Relaxed structures: I41/amd YPO4(100) on P-3m1 La2O3(01-11)

2 cells of YPO4(100) on 3 of La2O3(01-11), with [011] along [10-1-1]; the film is strained by +1.5% and −2.2% in the plane and +0.9% along its normal. The learned potential PET-MAD placed the film on the substrate, for up to three pairs of terminations. DFT then relaxed up to 6 Å on each side of the interface, with the rest of the substrate held and the rest of the film rigid, and the same atoms of each slab alone.

The interface (42 La, 159 O, 24 P and 24 Y atoms), relaxed in r2SCAN+rVV10:
249
Lattice="5.8861 6.9629 0 -5.8861 6.9629 0 0 0 53.76" pbc="T T F"
O -1.964 5.966 6.678
O 1.96 5.966 6.678
O -0.002 12.929 6.678
La -3.929 4.836 7.263
La -0.005 4.836 7.263
La 3.919 4.836 7.263
O -1.957 2.831 7.688
O 1.967 2.831 7.688
O 0.005 9.794 7.688
La -0.002 1.047 7.823
La -1.964 8.01 7.823
La 1.96 8.01 7.823
O -3.924 6.905 8.469
O 0 6.905 8.469
O 3.924 6.905 8.469
O 0.001 4.345 9.537
O -1.961 11.308 9.537
O 1.963 11.308 9.537
La -1.963 3.181 10.159
La 1.962 3.182 10.159
La -0.001 10.145 10.159
O -0.001 1.306 10.368
O -1.963 8.269 10.368
O 1.961 8.269 10.368
La -3.924 6.434 10.75
La 0 6.434 10.75
La 3.925 6.434 10.75
O -1.96 5.313 11.392
O 1.964 5.313 11.392
O 0.002 12.276 11.392
O -1.962 2.653 12.486
O 1.962 2.653 12.486
O 0 9.616 12.486
La 0 1.525 13.154
La -1.962 8.488 13.154
La 1.962 8.488 13.154
O -3.924 6.634 13.415
O 0 6.634 13.415
O 3.924 6.635 13.415
La -1.962 4.781 13.676
La 1.962 4.781 13.676
La 0 11.744 13.676
O 0 3.653 14.344
O -1.962 10.616 14.344
O 1.962 10.616 14.344
O 0 0.994 15.452
O -1.962 7.957 15.452
O 1.962 7.957 15.452
La -3.924 6.83 16.12
La 0 6.83 16.12
La 3.924 6.83 16.12
O -1.962 4.976 16.381
O 1.962 4.976 16.381
O 0 11.939 16.381
La 0 3.122 16.642
La -1.962 10.085 16.642
La 1.962 10.085 16.642
O -3.924 8.957 17.31
O 0 8.957 17.31
O 3.924 8.957 17.31
O -3.924 6.298 18.418
O 0 6.298 18.418
O 3.924 6.298 18.418
La -1.962 5.171 19.086
La 1.962 5.171 19.086
La 0 12.134 19.086
O 0 3.317 19.347
O -1.962 10.28 19.347
O 1.962 10.28 19.347
La -3.924 8.426 19.608
La 0 8.426 19.608
La 3.924 8.426 19.608
O 0 0.336 20.276
O -1.962 7.299 20.276
O 1.962 7.299 20.276
O -1.949 4.69 21.422
O 2.063 4.653 21.477
O -0.079 11.682 21.498
O 3.92 8.766 22.014
La -1.919 10.369 22.035
O -0.164 8.564 22.083
La -0.057 3.536 22.196
La 1.997 10.544 22.178
O -3.733 8.605 22.357
La 1.942 6.973 22.533
La -1.885 6.764 22.565
La 5.846 6.971 22.581
O -4.122 5.724 23.405
O 0.272 5.595 23.463
O 3.882 6.574 24.027
O 1.759 8.962 24.02
O 0.017 2.125 24.196
O -1.952 4.092 24.424
O -1.766 10.333 24.501
O -1.856 7.232 24.905
La -3.752 8.805 25.008
La 3.759 8.887 25.185
La -0.017 8.831 25.472
La -0.129 5.113 25.646
La -3.558 5.322 25.57
La 3.544 5.232 25.816
O 1.344 6.844 26.343
O 1.787 3.782 26.387
O -4.652 7.136 26.411
O 1.738 10.212 26.506
O -1.496 3.459 27.355
O -1.175 6.885 27.435
O 4.55 7.025 27.366
O -1.502 10.352 27.394
O -3.106 5.699 28.504
Y -5.105 6.971 28.513
Y 2.29 3.414 28.605
P -0.638 3.451 28.638
O 0.297 4.674 28.623
O 2.837 5.689 28.59
P -2.137 6.902 28.629
Y 0.81 6.918 28.605
O -3.05 8.139 28.633
Y 2.278 10.368 28.609
O 0.282 11.628 28.644
O 0.302 2.243 28.664
P 3.726 6.952 28.663
O 2.771 8.143 28.74
O 0.263 9.161 28.703
P -0.64 10.404 28.672
O -1.608 3.459 29.818
O 4.711 6.918 29.822
O -1.625 10.43 29.842
O -1.229 6.849 29.861
O 1.75 3.443 30.872
O -4.539 6.903 30.86
O 1.336 6.882 30.876
O 1.749 10.396 30.879
O -0.139 2.214 32.076
Y -2.143 3.428 32.091
P 0.803 3.43 32.083
O -0.146 4.639 32.089
O -2.66 5.69 32.096
O 3.235 5.693 32.087
P -3.606 6.904 32.078
Y -0.664 6.904 32.092
P 2.283 6.901 32.086
Y 5.236 6.906 32.083
O -2.661 8.121 32.087
O 3.224 8.118 32.075
O -0.14 9.175 32.08
Y -2.141 10.387 32.098
P 0.802 10.392 32.087
O -0.146 11.602 32.092
O 1.752 3.429 33.295
O -4.552 6.903 33.296
O 1.334 6.903 33.296
O 1.752 10.392 33.295
O -1.61 3.426 34.338
O -1.19 6.906 34.337
O 4.696 6.906 34.337
O -1.61 10.389 34.338
O 0.281 2.212 35.544
P -0.661 3.425 35.547
Y 2.279 3.426 35.546
O 0.28 4.639 35.549
O -3.081 5.694 35.549
O 2.805 5.694 35.549
Y -5.08 6.907 35.547
P -2.139 6.907 35.546
Y 0.806 6.907 35.547
P 3.747 6.907 35.546
O -3.082 8.12 35.544
O 2.804 8.119 35.544
O 0.282 9.175 35.544
P -0.661 10.388 35.547
Y 2.279 10.389 35.546
O 0.28 11.602 35.549
O -1.609 3.421 36.756
O -1.191 6.911 36.755
O 4.695 6.911 36.755
O -1.609 10.384 36.756
O 1.753 3.424 37.797
O -4.553 6.908 37.798
O 1.333 6.908 37.798
O 1.753 10.387 37.797
O -0.138 2.213 39.009
Y -2.137 3.425 39.007
P 0.804 3.426 39.006
O -0.139 4.638 39.004
O -2.662 5.694 39.004
O 3.224 5.694 39.004
P -3.604 6.907 39.007
Y -0.664 6.907 39.006
P 2.282 6.907 39.007
Y 5.222 6.907 39.006
O -2.663 8.12 39.009
O 3.223 8.12 39.009
O -0.138 9.176 39.009
Y -2.137 10.388 39.007
P 0.804 10.389 39.006
O -0.139 11.601 39.004
O 1.752 3.429 40.215
O -4.552 6.903 40.215
O 1.334 6.903 40.215
O 1.752 10.392 40.215
O -1.61 3.426 41.258
O -1.19 6.906 41.257
O 4.696 6.906 41.257
O -1.61 10.389 41.258
O 0.27 2.21 42.465
P -0.669 3.425 42.47
Y 2.263 3.427 42.473
O 0.268 4.641 42.469
O -3.07 5.691 42.468
O 2.816 5.691 42.468
Y -5.064 6.907 42.474
P -2.131 6.907 42.469
Y 0.822 6.907 42.474
P 3.755 6.907 42.469
O -3.07 8.123 42.463
O 2.816 8.123 42.463
O 0.27 9.173 42.465
P -0.669 10.388 42.47
Y 2.263 10.389 42.473
O 0.268 11.604 42.469
O -1.624 3.423 43.678
O -1.178 6.91 43.678
O 4.708 6.91 43.678
O -1.624 10.385 43.678
O 1.668 3.423 44.708
O -4.468 6.908 44.708
O 1.418 6.908 44.708
O 1.668 10.386 44.708
Y -2.218 3.426 45.877
Y -0.585 6.908 45.874
Y 5.301 6.908 45.874
Y -2.218 10.389 45.877
O -0.197 2.228 46.016
P 0.79 3.425 46.002
O -0.196 4.623 46.012
O -2.605 5.71 46.014
O 3.282 5.71 46.014
P -3.592 6.907 46.003
P 2.294 6.907 46.003
O -2.606 8.105 46.017
O 3.28 8.105 46.017
O -0.197 9.191 46.016
P 0.79 10.388 46.002
O -0.196 11.586 46.012
O 1.792 3.427 47.13
O -4.595 6.905 47.13
O 1.291 6.905 47.13
O 1.792 10.389 47.13

The strained slab of I41/amd YPO4(100) alone (96 O, 24 P and 24 Y atoms), relaxed in r2SCAN+rVV10:
144
Lattice="5.8861 6.9629 0 -5.8861 6.9629 0 0 0 33.6" pbc="T T F"
O -1.604 3.45 6.949
O -1.098 6.931 6.949
O 4.788 6.931 6.949
O -1.604 10.413 6.949
O 0.388 2.253 8.06
P -0.601 3.45 8.077
O 0.388 4.647 8.061
O -3.09 5.735 8.061
O 2.796 5.735 8.061
P -2.102 6.932 8.077
P 3.784 6.932 8.077
O -3.091 8.129 8.06
O 2.795 8.129 8.06
O 0.388 9.216 8.06
P -0.6 10.413 8.077
O 0.388 11.61 8.061
Y 2.405 3.45 8.197
Y -5.108 6.932 8.197
Y 0.778 6.932 8.197
Y 2.405 10.413 8.197
O -1.476 3.449 9.371
O -1.226 6.932 9.371
O 4.66 6.932 9.371
O -1.476 10.412 9.371
O 1.817 3.45 10.398
O -4.52 6.932 10.398
O 1.367 6.932 10.398
O 1.818 10.413 10.398
O -0.079 2.234 11.609
Y -2.072 3.45 11.606
P 0.86 3.451 11.607
O -0.08 4.667 11.606
O -2.622 5.715 11.606
O 3.265 5.715 11.606
P -3.562 6.931 11.607
Y -0.63 6.932 11.606
P 2.324 6.931 11.607
Y 5.256 6.932 11.606
O -2.623 8.148 11.609
O 3.263 8.148 11.609
O -0.079 9.196 11.609
Y -2.072 10.413 11.606
P 0.86 10.414 11.607
O -0.08 11.63 11.606
O 1.801 3.454 12.819
O -4.503 6.927 12.819
O 1.383 6.927 12.819
O 1.801 10.417 12.819
O -1.56 3.451 13.862
O -1.141 6.931 13.861
O 4.745 6.931 13.861
O -1.56 10.414 13.862
O 0.331 2.237 15.067
P -0.612 3.45 15.07
Y 2.329 3.45 15.069
O 0.329 4.664 15.072
O -3.032 5.719 15.072
O 2.854 5.719 15.072
Y -5.03 6.932 15.07
P -2.09 6.932 15.069
Y 0.856 6.932 15.07
P 3.797 6.932 15.069
O -3.032 8.144 15.067
O 2.854 8.144 15.067
O 0.331 9.2 15.067
P -0.612 10.413 15.07
Y 2.329 10.413 15.069
O 0.329 11.627 15.072
O -1.56 3.446 16.279
O -1.142 6.936 16.279
O 4.744 6.936 16.279
O -1.56 10.409 16.279
O 1.802 3.449 17.321
O -4.503 6.933 17.322
O 1.383 6.933 17.322
O 1.802 10.412 17.321
O -0.089 2.238 18.532
Y -2.087 3.45 18.53
P 0.853 3.45 18.529
O -0.089 4.663 18.527
O -2.612 5.718 18.527
O 3.274 5.718 18.527
P -3.555 6.931 18.53
Y -0.614 6.932 18.529
P 2.331 6.931 18.53
Y 5.272 6.932 18.529
O -2.614 8.145 18.532
O 3.272 8.145 18.532
O -0.089 9.201 18.532
Y -2.087 10.413 18.53
P 0.853 10.413 18.529
O -0.089 11.626 18.527
O 1.801 3.454 19.738
O -4.503 6.927 19.739
O 1.383 6.927 19.739
O 1.801 10.417 19.738
O -1.56 3.451 20.781
O -1.141 6.931 20.78
O 4.745 6.931 20.78
O -1.56 10.414 20.781
O 0.319 2.234 21.988
P -0.62 3.449 21.993
Y 2.313 3.451 21.997
O 0.318 4.666 21.992
O -3.02 5.716 21.991
O 2.866 5.716 21.991
Y -5.015 6.932 21.997
P -2.082 6.932 21.992
Y 0.872 6.932 21.997
P 3.804 6.932 21.992
O -3.021 8.147 21.987
O 2.865 8.147 21.987
O 0.319 9.197 21.988
P -0.62 10.412 21.993
Y 2.313 10.414 21.997
O 0.318 11.629 21.992
O -1.575 3.447 23.201
O -1.128 6.935 23.201
O 4.758 6.935 23.201
O -1.575 10.41 23.201
O 1.717 3.448 24.231
O -4.419 6.933 24.231
O 1.467 6.933 24.231
O 1.717 10.411 24.231
Y -2.168 3.45 25.4
Y -0.536 6.933 25.398
Y 5.35 6.933 25.398
Y -2.168 10.413 25.4
O -0.147 2.253 25.539
P 0.839 3.45 25.525
O -0.147 4.647 25.536
O -2.555 5.735 25.537
O 3.331 5.735 25.537
P -3.542 6.932 25.526
P 2.344 6.932 25.526
O -2.556 8.13 25.541
O 3.33 8.13 25.541
O -0.147 9.216 25.539
P 0.839 10.413 25.525
O -0.147 11.61 25.536
O 1.841 3.451 26.653
O -4.546 6.93 26.654
O 1.34 6.93 26.654
O 1.841 10.414 26.653
